Relaxed point defects in P2S3SeBr2Zn8 (P-4)

Each is one defect in a periodic cell, named by the atoms that it adds and removes. Nearby atoms may have rearranged, and its site needn't be the most stable one. Unless it was free, the lattice is the bulk crystal's, which may come from another functional.

Zn in place of one Se atom (Br8P8S12Se3Zn33, charge +4), relaxed in r2SCAN:
64
Lattice="-11.201 0 0 0 -11.201 0 -5.6005 -5.6005 11.0694" pbc="T T T"
Se -2.805 -8.363 0.043
P -11.188 -0.045 0.013
P -5.588 -11.164 0.087
P -11.203 -5.582 0.094
Se -8.32 -2.87 0.072
Zn -4.447 -9.626 1.301
Zn -1.145 -7.124 1.302
Zn -10 -4.107 1.324
Zn -4.445 -4.101 1.266
Zn -6.743 -1.483 1.302
Zn -1.32 -1.591 1.376
Zn -6.444 -6.725 1.666
Zn -10.304 -10.075 1.752
Br -8.371 -11.158 2.799
Br -2.767 -11.171 2.753
Br -8.391 -5.62 2.819
Br -2.77 -5.587 2.768
S -5.593 -2.796 2.804
S -11.149 -2.745 2.792
S -11.184 -8.362 2.87
S -5.592 -8.399 2.885
Zn -4.389 -12.692 4.293
Zn -4.343 -7.061 4.346
Zn -12.384 -4.087 4.254
Zn -9.977 -12.707 4.383
Zn -12.432 -9.684 4.363
Zn -6.825 -9.626 4.443
Zn -9.925 -7.101 4.423
Zn -6.804 -4.029 4.362
S -13.931 -2.743 5.411
S -8.4 -13.988 5.542
P -11.163 -11.157 5.544
P -5.58 -11.192 5.532
S -2.803 -8.381 5.507
P -5.606 -5.58 5.543
P -11.178 -5.543 5.538
S -8.386 -8.372 5.614
Zn -3.935 -4.364 6.431
Zn -7.246 -12.286 6.616
Zn -12.591 -6.952 6.589
Zn -12.686 -12.419 6.657
Zn -4.059 -9.95 6.679
Zn -9.689 -9.937 6.788
Zn -7.096 -6.795 6.776
Zn -9.66 -4.344 6.754
Br -5.446 -13.846 8.237
S -13.911 -11.126 8.187
Br -11.23 -13.981 8.277
S -8.398 -11.18 8.283
Br -11.225 -8.35 8.3
Br -5.586 -8.413 8.292
S -8.422 -5.603 8.291
S -14.06 -5.547 8.274
Zn -12.296 -15.912 9.444
Zn -15.772 -15.72 9.394
Zn -15.536 -11.863 9.498
Zn -9.684 -12.362 9.79
Zn -12.646 -10.024 9.777
Zn -9.756 -6.752 9.82
Zn -7.111 -10.065 9.851
Zn -15.348 -7.112 9.883
Zn -7.369 -15.768 10.008
P -11.182 -11.203 11.028
Se -8.426 -8.391 11.044

Zn in place of one Se atom (Br8P8S12Se3Zn33, charge -2), relaxed in r2SCAN:
64
Lattice="-11.201 0 0 0 -11.201 0 -5.6005 -5.6005 11.0694" pbc="T T T"
P -0.11 -5.491 0.009
Se -8.414 -2.808 0.011
P -5.508 -0.132 0.006
P -10.966 -10.918 0.114
P -5.876 -5.914 0.106
Se -2.818 -2.819 0.105
Zn -4.47 -9.731 1.237
Zn -7.357 -7.709 1.217
Zn -1.161 -7.091 1.233
Zn -4.601 -4.324 1.241
Zn -1.041 -1.318 1.234
Zn -9.508 -9.125 1.254
Zn -10.087 -4.078 1.298
Zn -6.741 -1.539 1.294
Br -8.359 -11.321 2.835
Br -2.803 -11.223 2.794
S -5.631 -8.458 2.779
S -11.221 -8.356 2.802
Br -2.825 -5.595 2.797
Br -8.482 -5.488 2.841
S -5.596 -2.875 2.813
S -11.238 -2.742 2.817
Zn -9.975 -12.711 4.347
Zn -12.411 -9.697 4.271
Zn -6.831 -9.733 4.295
Zn -10.005 -7.084 4.307
Zn -4.437 -7.13 4.253
Zn -6.859 -4.112 4.342
Zn -4.417 -12.764 4.361
Zn -12.409 -4.064 4.363
S -2.834 -8.426 5.407
P -11.228 -11.197 5.519
P -5.644 -11.228 5.546
S -8.42 -8.414 5.502
P -5.608 -5.629 5.514
S -8.417 -2.815 5.532
P -11.196 -5.602 5.557
S -14.015 -2.816 5.567
Zn -12.722 -6.925 6.642
Zn -9.72 -9.973 6.725
Zn -4.123 -9.93 6.662
Zn -7.103 -6.865 6.725
Zn -12.764 -12.373 6.76
Zn -7.178 -12.426 6.766
Zn -4.067 -4.462 6.76
Zn -9.657 -4.405 6.772
Br -5.762 -14.059 8.132
Br -11.073 -13.975 8.143
S -14.06 -11.069 8.189
S -13.962 -5.768 8.174
S -8.485 -11.196 8.299
Br -11.185 -8.451 8.295
Br -5.639 -8.388 8.287
S -8.337 -5.633 8.292
Zn -6.983 -15.631 9.823
Zn -9.842 -12.397 9.829
Zn -7.188 -9.986 9.795
Zn -9.619 -6.828 9.808
Zn -12.616 -15.777 9.867
Zn -15.399 -12.247 9.873
Zn -12.751 -10.15 9.858
Zn -15.244 -6.64 9.879
Zn -14.055 -14.048 10.162
Se -8.413 -14.014 11.051

Zn in place of one Se atom (Br8P8S12Se3Zn33, charge -4), relaxed in r2SCAN:
64
Lattice="-11.201 0 0 0 -11.201 0 -5.6005 -5.6005 11.0694" pbc="T T T"
P -11.004 -11.13 0.035
Se -8.362 -2.951 0.008
Se -2.841 -2.712 0.011
Zn -9.624 -6.72 0.076
P -5.572 -5.91 0.151
P -0.253 -5.39 0.246
Zn -9.775 -9.1 0.607
Zn -7.338 -7.762 0.71
Zn -4.518 -9.689 1.238
Zn -4.488 -4.222 1.184
Zn -6.776 -1.532 1.23
Zn -1.1 -1.375 1.245
Zn -1.191 -7.143 1.316
Zn -10.113 -3.951 1.376
Br -8.35 -11.29 2.759
Br -2.811 -11.202 2.81
S -11.219 -8.436 2.814
S -5.653 -8.414 2.778
S -5.576 -2.847 2.772
Br -2.85 -5.584 2.907
Br -8.498 -5.458 2.936
S -11.28 -2.674 2.907
Zn -6.802 -9.743 4.238
Zn -4.388 -12.779 4.339
Zn -9.896 -12.624 4.295
Zn -4.446 -7.181 4.288
Zn -10.039 -7.131 4.292
Zn -6.819 -4.111 4.315
Zn -12.394 -9.625 4.359
Zn -12.431 -4.108 4.361
P -11.142 -11.156 5.505
P -5.612 -11.231 5.498
S -8.39 -8.417 5.473
S -2.815 -8.395 5.521
P -5.595 -5.632 5.525
S -8.392 -2.789 5.484
P -11.195 -5.615 5.556
S -14.002 -2.845 5.561
Zn -4.012 -10.068 6.646
Zn -12.659 -12.382 6.672
Zn -7.127 -12.43 6.714
Zn -7.131 -6.849 6.694
Zn -9.649 -4.375 6.713
Zn -9.692 -9.914 6.754
Zn -12.687 -6.866 6.777
Zn -4.058 -4.486 6.793
Br -5.813 -14.102 8.103
Br -10.958 -13.948 8.137
S -13.996 -11.272 8.109
S -8.371 -11.157 8.245
Br -5.61 -8.428 8.247
S -8.382 -5.637 8.247
Br -11.155 -8.424 8.272
S -13.948 -5.685 8.296
Zn -14.315 -13.591 9.372
Zn -9.784 -6.758 9.732
Zn -6.976 -15.736 9.779
Zn -9.634 -12.333 9.822
Zn -7.121 -9.95 9.781
Zn -15.211 -6.828 9.863
Zn -12.783 -15.322 10.143
Zn -13.258 -10.981 10.385
Se -8.343 -14.096 11.041
P -11.243 -5.611 11.023

Zn in place of one Se atom (Br8P8S12Se3Zn33, charge +1, atomic moments summing to 0.5 μB), relaxed in r2SCAN:
64
Lattice="-11.201 0 0 0 -11.201 0 -5.6005 -5.6005 11.0694" pbc="T T T"
Se -2.798 -8.4 0.002
Zn -8.503 -8.292 0.023
Se -2.801 -2.806 0.025
P -5.602 -11.179 0.064
Zn -1.133 -7.103 1.245
Zn -10.053 -4.113 1.246
Zn -4.409 -9.684 1.302
Zn -4.474 -4.149 1.257
Zn -6.786 -1.51 1.267
Zn -1.138 -1.452 1.254
Zn -10.019 -9.833 1.48
Zn -6.701 -7.072 1.461
Br -8.376 -11.244 2.841
Br -2.789 -11.197 2.778
S -11.19 -8.384 2.827
Br -8.408 -5.615 2.793
Br -2.796 -5.601 2.76
S -11.206 -2.801 2.781
S -5.615 -2.815 2.789
S -5.553 -8.427 2.88
Zn -9.998 -12.754 4.342
Zn -4.404 -12.71 4.309
Zn -12.421 -9.692 4.342
Zn -12.43 -4.089 4.309
Zn -6.828 -4.078 4.341
Zn -6.832 -9.669 4.393
Zn -9.973 -7.114 4.37
Zn -4.341 -7.084 4.359
P -11.183 -11.203 5.522
P -5.615 -11.209 5.537
S -13.982 -8.384 5.525
P -11.201 -5.584 5.537
P -5.61 -5.598 5.533
S -8.41 -2.807 5.532
S -2.808 -2.786 5.489
S -8.402 -8.387 5.568
Zn -12.747 -12.39 6.676
Zn -7.152 -12.408 6.733
Zn -9.691 -9.973 6.747
Zn -4.109 -9.938 6.692
Zn -12.707 -6.827 6.72
Zn -9.654 -4.395 6.723
Zn -4.106 -4.331 6.681
Zn -7.106 -6.811 6.768
Br -5.66 -14.004 8.216
S -13.998 -11.135 8.183
S -14.036 -5.579 8.225
Br -11.247 -13.995 8.276
S -8.417 -11.19 8.283
Br -11.207 -8.393 8.299
Br -5.601 -8.387 8.288
S -8.405 -5.596 8.293
Zn -12.45 -15.848 9.53
Zn -15.342 -12.346 9.621
Zn -7.075 -15.613 9.795
Zn -9.7 -12.356 9.828
Zn -12.72 -10.051 9.783
Zn -7.079 -10.05 9.817
Zn -15.293 -6.764 9.798
Zn -9.71 -6.759 9.835
P -16.759 -11.234 11.041
P -16.742 -16.742 11.056
P -11.272 -11.265 11.062
Se -14.003 -8.403 11.054

Zn in place of one Se atom (Br8P8S12Se3Zn33, charge +3, atomic moments summing to 0.5 μB), relaxed in r2SCAN:
64
Lattice="-11.201 0 0 0 -11.201 0 -5.6005 -5.6005 11.0694" pbc="T T T"
Se -2.818 -8.394 0.011
Se -8.392 -2.821 -0.001
P -5.615 -11.182 0.056
P -11.21 -5.616 0.074
Zn -4.415 -4.071 1.235
Zn -4.438 -9.685 1.288
Zn -1.193 -7.126 1.294
Zn -10.011 -4.108 1.281
Zn -6.772 -1.509 1.268
Zn -1.201 -1.495 1.335
Zn -6.434 -6.748 1.628
Zn -10.298 -10.041 1.683
Br -8.399 -11.169 2.792
Br -2.768 -11.185 2.758
Br -8.396 -5.639 2.781
Br -2.79 -5.597 2.76
S -11.16 -2.773 2.785
S -5.608 -2.805 2.781
S -11.226 -8.386 2.863
S -5.579 -8.416 2.857
Zn -4.393 -12.72 4.292
Zn -12.413 -4.085 4.272
Zn -6.818 -4.051 4.34
Zn -9.988 -12.736 4.376
Zn -12.445 -9.699 4.391
Zn -6.825 -9.639 4.418
Zn -9.957 -7.125 4.402
Zn -4.344 -7.098 4.358
S -8.396 -13.997 5.543
P -5.583 -11.205 5.519
S -13.994 -8.38 5.543
P -11.191 -5.562 5.516
P -5.624 -5.604 5.512
S -2.784 -2.789 5.453
P -11.183 -11.197 5.551
S -8.406 -8.398 5.584
Zn -4.04 -4.378 6.56
Zn -12.721 -12.448 6.668
Zn -7.191 -12.335 6.658
Zn -4.074 -9.961 6.687
Zn -12.656 -6.853 6.677
Zn -9.676 -4.364 6.732
Zn -9.696 -9.969 6.775
Zn -7.118 -6.806 6.751
S -13.959 -11.177 8.204
S -14.056 -5.596 8.229
Br -11.252 -14 8.282
Br -5.5 -14.02 8.3
S -8.389 -11.192 8.28
Br -11.224 -8.377 8.288
Br -5.605 -8.422 8.269
S -8.42 -5.594 8.268
Zn -15.559 -12.03 9.504
Zn -12.472 -15.79 9.572
Zn -15.33 -6.949 9.729
Zn -7.207 -15.639 9.826
Zn -9.688 -12.367 9.79
Zn -12.702 -10.028 9.786
Zn -7.097 -10.047 9.836
Zn -9.755 -6.744 9.785
Zn -15.088 -15.248 10.117
P -11.18 -11.176 11.015
Se -8.376 -8.343 11.049
P -5.572 -5.596 10.981

Zn in place of one Se atom (Br8P8S12Se3Zn33, charge -1, atomic moments summing to 0.5 μB), relaxed in r2SCAN:
64
Lattice="-11.201 0 0 0 -11.201 0 -5.6005 -5.6005 11.0694" pbc="T T T"
P -10.959 -10.936 0.128
P -5.877 -5.9 0.135
Se -2.818 -2.818 0.094
Zn -4.499 -9.696 1.228
Zn -1.123 -7.134 1.225
Zn -4.596 -4.299 1.248
Zn -10.066 -4.122 1.243
Zn -6.764 -1.504 1.244
Zn -1.043 -1.339 1.235
Zn -9.492 -9.283 1.417
Zn -7.349 -7.569 1.413
Br -8.354 -11.302 2.849
Br -2.828 -11.212 2.769
S -11.202 -8.376 2.829
S -5.628 -8.448 2.822
Br -2.798 -5.61 2.77
Br -8.481 -5.522 2.848
S -11.223 -2.795 2.78
S -5.616 -2.832 2.781
Zn -9.986 -12.749 4.326
Zn -4.424 -12.738 4.338
Zn -12.418 -9.722 4.281
Zn -6.818 -9.722 4.35
Zn -4.413 -7.109 4.274
Zn -12.418 -4.094 4.338
Zn -6.847 -4.085 4.326
Zn -10.013 -7.1 4.355
S -2.817 -8.418 5.422
P -11.204 -11.215 5.506
S -8.414 -8.412 5.533
P -5.622 -5.613 5.502
S -8.414 -2.815 5.535
S -2.816 -2.81 5.522
P -5.643 -11.236 5.575
P -11.195 -5.593 5.575
Zn -12.743 -12.404 6.709
Zn -9.723 -9.976 6.739
Zn -4.123 -9.916 6.657
Zn -12.712 -6.916 6.661
Zn -7.109 -6.838 6.738
Zn -4.089 -4.412 6.703
Zn -7.195 -12.421 6.782
Zn -9.643 -4.406 6.778
S -14.005 -11.072 8.147
S -14.029 -5.744 8.145
Br -11.128 -14 8.165
Br -5.721 -14.033 8.159
S -8.499 -11.206 8.318
Br -11.198 -8.443 8.305
Br -5.631 -8.382 8.295
S -8.337 -5.616 8.316
Zn -12.648 -15.763 9.606
Zn -15.378 -12.272 9.601
Zn -7.164 -10.034 9.834
Zn -9.657 -6.789 9.84
Zn -6.982 -15.633 9.851
Zn -9.851 -12.388 9.859
Zn -12.732 -10.144 9.861
Zn -15.301 -6.686 9.853
Zn -14.034 -14.023 10.406
P -5.616 -11.203 11.017
P -11.208 -5.624 11.021
Se -8.415 -14.012 11.058
Se -14.015 -8.411 11.051

Zn in place of one Se atom (Br8P8S12Se3Zn33, charge -3, atomic moments summing to 0.5 μB), relaxed in r2SCAN:
64
Lattice="-11.201 0 0 0 -11.201 0 -5.6005 -5.6005 11.0694" pbc="T T T"
Zn -9.605 -6.701 0.039
Se -8.423 -2.931 0.013
P -10.98 -11.048 0.051
P -5.696 -5.969 0.102
Se -2.856 -2.756 0.052
P -0.255 -5.427 0.244
Zn -7.347 -7.827 0.727
Zn -9.537 -9.183 0.835
Zn -4.557 -4.307 1.207
Zn -6.772 -1.539 1.219
Zn -1.093 -1.338 1.237
Zn -4.529 -9.705 1.25
Zn -1.25 -7.13 1.349
Zn -10.138 -3.992 1.414
Br -8.341 -11.316 2.786
Br -2.811 -11.2 2.796
S -11.191 -8.423 2.78
S -5.663 -8.425 2.785
S -5.592 -2.862 2.758
Br -2.875 -5.583 2.887
Br -8.491 -5.468 2.906
S -11.278 -2.658 2.898
Zn -4.394 -12.785 4.321
Zn -9.885 -12.654 4.328
Zn -6.811 -9.738 4.264
Zn -12.376 -9.641 4.32
Zn -4.452 -7.184 4.291
Zn -10.025 -7.128 4.292
Zn -6.825 -4.111 4.32
Zn -12.413 -4.084 4.363
P -5.62 -11.244 5.496
P -11.124 -11.146 5.495
S -8.389 -8.407 5.491
S -2.799 -8.398 5.494
P -11.195 -5.617 5.548
P -5.602 -5.634 5.528
S -8.364 -2.795 5.519
S -14.007 -2.841 5.553
Zn -12.648 -12.381 6.626
Zn -4.038 -10.035 6.609
Zn -7.129 -6.842 6.721
Zn -9.63 -4.402 6.71
Zn -7.105 -12.432 6.761
Zn -9.69 -9.907 6.769
Zn -12.681 -6.873 6.773
Zn -4.065 -4.481 6.78
Br -10.977 -13.967 8.102
S -13.997 -11.251 8.068
Br -5.705 -14.061 8.183
S -8.395 -11.173 8.27
Br -11.155 -8.411 8.283
Br -5.614 -8.433 8.27
S -13.959 -5.685 8.283
S -8.371 -5.628 8.282
Zn -14.176 -13.483 9.323
Zn -6.974 -15.683 9.796
Zn -9.714 -12.387 9.777
Zn -7.148 -9.969 9.806
Zn -15.261 -6.801 9.84
Zn -9.766 -6.768 9.779
Zn -12.842 -15.406 10.028
Zn -13.215 -10.772 10.226
Se -8.384 -14.073 11.048
P -11.266 -5.598 11.013

Zn in place of one P atom (Br8P7S12Se4Zn33, charge +1), relaxed in r2SCAN:
64
Lattice="-11.201 0 0 0 -11.201 0 -5.6005 -5.6005 11.0694" pbc="T T T"
Se -8.442 -8.381 0.021
Se -2.803 -2.792 0.017
P -11.234 -5.545 0.155
Zn -4.471 -9.69 1.153
Zn -6.78 -7.061 1.242
Zn -4.425 -4.138 1.241
Zn -6.755 -1.505 1.175
Zn -10.117 -9.696 1.254
Zn -1.198 -7.135 1.316
Zn -1.13 -1.507 1.301
Zn -10.06 -4.017 1.407
Br -8.329 -11.166 2.669
Br -2.906 -11.22 2.723
S -5.564 -8.38 2.734
S -5.637 -2.821 2.741
Br -8.44 -5.632 2.793
Br -2.79 -5.583 2.804
S -11.324 -8.541 2.9
S -11.093 -2.576 3.009
Zn -6.761 -9.664 4.232
Zn -6.801 -4.166 4.239
Zn -4.478 -12.733 4.279
Zn -12.864 -9.68 4.318
Zn -10.064 -7.198 4.347
Zn -4.411 -7.077 4.286
Zn -12.351 -4.04 4.345
Zn -9.505 -12.591 4.479
Zn -11.338 -11.221 5.414
S -8.395 -8.454 5.44
P -5.652 -11.215 5.514
P -11.231 -5.633 5.528
P -5.65 -5.641 5.518
S -2.891 -2.845 5.453
S -2.943 -8.33 5.611
S -8.249 -2.937 5.608
Zn -9.063 -10.559 6.179
Zn -7.147 -6.876 6.729
Zn -9.673 -4.456 6.699
Zn -4.144 -4.431 6.724
Zn -6.972 -12.563 6.833
Zn -13.135 -12.443 6.757
Zn -4.218 -9.94 6.761
Zn -12.707 -6.836 6.806
Br -11.292 -13.827 8.053
Br -11.238 -8.486 8.175
S -8.429 -5.655 8.25
Br -5.526 -14.028 8.335
S -8.325 -11.272 8.259
S -14.106 -11.116 8.309
Br -5.67 -8.41 8.3
S -14.038 -5.587 8.258
Zn -9.748 -12.359 9.737
Zn -9.775 -6.85 9.728
Zn -7.15 -15.703 9.807
Zn -12.766 -15.634 9.805
Zn -12.652 -9.966 9.778
Zn -15.317 -6.752 9.812
Zn -15.343 -12.275 9.926
Zn -7.106 -10.057 9.854
Se -8.411 -13.991 11.007
P -11.208 -11.198 11.029
P -11.216 -5.602 10.977
Se -14.043 -8.409 11.068
P -5.627 -5.615 11.066

Zn in place of one P atom (Br8P7S12Se4Zn33, charge +3), relaxed in r2SCAN:
64
Lattice="-11.201 0 0 0 -11.201 0 -5.6005 -5.6005 11.0694" pbc="T T T"
Zn -11.173 -11.185 0.049
P -11.198 -5.605 0.018
Se -2.799 -8.388 0.064
Se -8.407 -2.815 0.065
Zn -4.489 -9.716 1.268
Zn -6.739 -7.065 1.295
Zn -1.135 -7.063 1.302
Zn -10.061 -4.15 1.305
Zn -4.454 -4.139 1.289
Zn -6.709 -1.5 1.262
Zn -9.68 -9.44 1.592
Zn -1.529 -1.787 1.604
Br -8.43 -11.215 2.761
Br -2.766 -11.199 2.76
S -11.236 -8.419 2.835
S -5.606 -8.408 2.799
Br -8.418 -5.618 2.772
Br -2.783 -5.594 2.763
S -11.164 -2.795 2.839
S -5.598 -2.808 2.799
Zn -4.366 -7.119 4.3
Zn -6.839 -4.1 4.3
Zn -4.408 -12.754 4.356
Zn -9.989 -12.71 4.414
Zn -12.419 -9.698 4.417
Zn -6.795 -9.659 4.36
Zn -9.965 -7.111 4.355
Zn -12.453 -4.107 4.351
S -13.992 -13.989 5.533
P -5.586 -11.195 5.525
S -8.403 -8.411 5.531
S -2.81 -8.397 5.527
P -11.215 -5.61 5.528
P -5.592 -5.601 5.48
S -8.388 -2.807 5.522
P -11.195 -11.199 5.587
Zn -7.107 -6.811 6.647
Zn -7.14 -12.386 6.686
Zn -4.048 -10.006 6.71
Zn -12.708 -6.846 6.718
Zn -9.704 -4.36 6.692
Zn -4.087 -4.379 6.65
Zn -12.709 -12.431 6.768
Zn -9.677 -9.968 6.764
S -14.007 -5.555 8.233
S -8.398 -5.638 8.224
Br -11.185 -14.028 8.282
Br -5.592 -14.026 8.296
S -14.001 -11.194 8.271
S -8.39 -11.213 8.264
Br -11.211 -8.384 8.29
Br -5.605 -8.368 8.295
Zn -7.413 -15.233 9.421
Zn -15.012 -7.138 9.446
Zn -12.645 -15.661 9.776
Zn -9.731 -12.358 9.77
Zn -15.293 -12.299 9.823
Zn -7.093 -10.106 9.814
Zn -12.668 -10.047 9.781
Zn -9.745 -6.738 9.774
Se -13.976 -14.001 11.013
Se -8.416 -8.403 11.001
P -11.197 -11.205 11.057
P -11.198 -5.606 11.064

Zn in place of one P atom (Br8P7S12Se4Zn33, charge -1), relaxed in r2SCAN:
64
Lattice="-11.201 0 0 0 -11.201 0 -5.6005 -5.6005 11.0694" pbc="T T T"
P -11.182 -5.471 0
P -5.608 -0.012 0.007
P -11.215 -11.224 0.054
Se -2.785 -2.802 0.054
Zn -4.373 -9.746 1.238
Zn -6.749 -7.089 1.217
Zn -1.16 -7.013 1.175
Zn -10.049 -9.704 1.29
Zn -4.459 -4.109 1.252
Zn -6.818 -1.459 1.267
Zn -10.111 -3.97 1.357
Zn -1.166 -1.473 1.398
Br -8.365 -11.121 2.714
S -5.538 -8.374 2.73
S -11.218 -8.283 2.727
Br -2.835 -11.206 2.8
Br -8.41 -5.555 2.762
Br -2.804 -5.592 2.76
S -5.663 -2.813 2.776
S -11.129 -2.655 2.997
Zn -6.745 -9.703 4.2
Zn -4.417 -12.741 4.287
Zn -9.961 -7.097 4.301
Zn -4.464 -7.025 4.288
Zn -12.386 -4.078 4.342
Zn -6.854 -4.1 4.302
Zn -12.434 -9.219 4.479
Zn -10.046 -12.78 5.105
S -8.298 -8.359 5.381
P -5.614 -11.222 5.51
Zn -11.498 -11.003 5.531
P -5.682 -5.591 5.543
S -2.946 -2.969 5.451
S -2.97 -8.216 5.596
P -11.212 -5.634 5.555
S -8.317 -2.95 5.723
Zn -9.228 -10.411 6.003
Zn -12.695 -12.726 6.535
Zn -4.029 -10.031 6.672
Zn -7.049 -12.469 6.822
Zn -7.106 -6.884 6.756
Zn -12.724 -6.802 6.832
Zn -9.683 -4.51 6.831
Zn -4.16 -4.447 6.775
S -13.942 -11.271 8.172
S -8.401 -11.169 8.216
Br -11.25 -8.425 8.246
Br -5.565 -14.004 8.348
Br -5.597 -8.411 8.266
S -8.398 -5.725 8.323
S -14.037 -5.571 8.318
Br -11.183 -14.094 8.356
Zn -12.685 -10.034 9.715
Zn -7.101 -15.699 9.826
Zn -9.693 -12.323 9.764
Zn -15.259 -12.225 9.821
Zn -7.116 -10.013 9.769
Zn -9.777 -6.86 9.826
Zn -15.323 -6.771 9.847
Zn -12.711 -15.626 9.856
Se -8.38 -13.987 11.018
P -11.207 -11.185 11.025
Se -14.036 -13.959 11.067
Se -14.011 -8.422 11.061

Zn in place of one P atom (Br8P7S12Se4Zn33, charge -3), relaxed in r2SCAN:
64
Lattice="-11.201 0 0 0 -11.201 0 -5.6005 -5.6005 11.0694" pbc="T T T"
Se -2.81 -8.395 0.016
P -11.194 -5.598 0.038
P -5.629 -5.542 0.018
P -5.572 -11.187 0.059
Zn -1.059 -10.407 0.398
Zn -9.995 -9.785 0.964
Zn -0.936 -1.544 0.95
Zn -10.056 -4.007 1.232
Zn -6.786 -1.523 1.244
Zn -4.415 -9.659 1.314
Zn -1.137 -7.162 1.259
Zn -6.736 -7.034 1.299
Zn -4.447 -4.096 1.289
S -11.152 -8.39 2.835
S -5.622 -8.349 2.849
Br -8.395 -5.579 2.828
Br -2.833 -5.595 2.821
S -11.235 -2.809 2.841
S -5.602 -2.799 2.834
Br -8.336 -11.229 2.867
Br -2.954 -11.101 2.993
Zn -9.999 -12.715 4.319
Zn -6.836 -9.714 4.312
Zn -12.429 -9.644 4.324
Zn -12.438 -4.08 4.34
Zn -4.406 -12.709 4.38
Zn -10.037 -7.105 4.357
Zn -4.389 -7.096 4.4
Zn -6.811 -4.095 4.364
S -8.4 -13.995 5.537
S -2.81 -13.995 5.547
P -11.222 -11.194 5.526
S -8.449 -8.451 5.482
P -11.224 -5.578 5.544
P -5.63 -11.195 5.554
S -13.997 -8.364 5.576
P -5.607 -5.587 5.62
Zn -4.11 -9.963 6.743
Zn -7.16 -6.928 6.682
Zn -9.7 -4.362 6.719
Zn -12.721 -12.415 6.751
Zn -7.118 -12.419 6.77
Zn -9.727 -9.982 6.764
Zn -12.728 -6.743 6.805
Zn -4.037 -4.383 6.832
S -8.482 -5.702 8.148
Br -5.518 -13.855 8.214
Br -5.712 -8.548 8.186
Br -11.176 -13.981 8.264
S -8.451 -11.232 8.269
S -13.982 -11.149 8.263
Br -11.205 -8.404 8.285
S -13.992 -5.602 8.307
Zn -6.295 -5.383 9.157
Zn -12.685 -15.697 9.8
Zn -15.286 -12.314 9.814
Zn -7.088 -10.093 9.777
Zn -9.702 -12.33 9.916
Zn -12.74 -9.964 9.874
Zn -9.632 -6.709 9.878
Zn -15.845 -6.256 10.734
Se -13.876 -13.909 11.015
Se -8.428 -8.487 11.04
Se -14.06 -8.306 11.026

Zn in place of one P atom (Br8P7S12Se4Zn33, charge +2, atomic moments summing to 0.6 μB), relaxed in r2SCAN:
64
Lattice="-11.201 0 0 0 -11.201 0 -5.6005 -5.6005 11.0694" pbc="T T T"
P -5.609 -5.619 0.029
Zn -10.078 -9.722 1.231
Zn -4.463 -9.718 1.228
Zn -1.193 -7.097 1.231
Zn -10.045 -4.109 1.244
Zn -6.779 -1.517 1.239
Zn -1.164 -1.502 1.243
Zn -6.793 -7.11 1.265
Zn -4.446 -4.115 1.271
Br -8.453 -11.24 2.806
Br -2.79 -11.19 2.801
S -11.233 -8.415 2.783
S -5.621 -8.429 2.769
Br -8.433 -5.605 2.767
Br -2.803 -5.614 2.766
S -11.201 -2.794 2.806
S -5.621 -2.802 2.78
Zn -9.779 -12.937 4.292
Zn -4.426 -12.695 4.28
Zn -6.808 -9.743 4.273
Zn -12.655 -9.48 4.269
Zn -10.029 -7.096 4.274
Zn -4.433 -7.108 4.258
Zn -12.405 -4.142 4.277
Zn -6.809 -4.132 4.268
Zn -11.206 -11.191 5.291
S -8.395 -8.388 5.431
S -2.839 -2.848 5.439
P -5.621 -11.22 5.528
P -11.217 -5.62 5.527
P -5.619 -5.622 5.489
S -2.914 -8.33 5.574
S -8.326 -2.906 5.584
Zn -7.087 -12.473 6.733
Zn -4.15 -9.964 6.723
Zn -12.778 -6.77 6.712
Zn -7.101 -6.819 6.727
Zn -9.67 -4.458 6.717
Zn -4.136 -4.421 6.718
Zn -13.086 -12.814 7.043
Zn -9.373 -9.646 7.003
Br -11.237 -13.959 8.203
S -14.002 -11.162 8.242
S -8.417 -11.25 8.245
Br -11.209 -8.487 8.188
Br -5.582 -14.009 8.26
Br -5.649 -8.424 8.255
S -14.028 -5.582 8.254
S -8.404 -5.639 8.252
Zn -12.738 -15.679 9.832
Zn -7.097 -15.661 9.776
Zn -15.327 -12.361 9.808
Zn -9.723 -12.356 9.844
Zn -12.686 -10.067 9.848
Zn -7.096 -10.037 9.809
Zn -15.335 -6.766 9.773
Zn -9.692 -6.755 9.817
Se -8.414 -14.023 11.029
Se -14.018 -8.405 11.025
P -5.617 -5.618 11.044
Se -14.025 -14.008 11.055
P -5.613 -11.2 11.061
Se -8.415 -8.413 11.063
P -11.218 -5.626 11.05
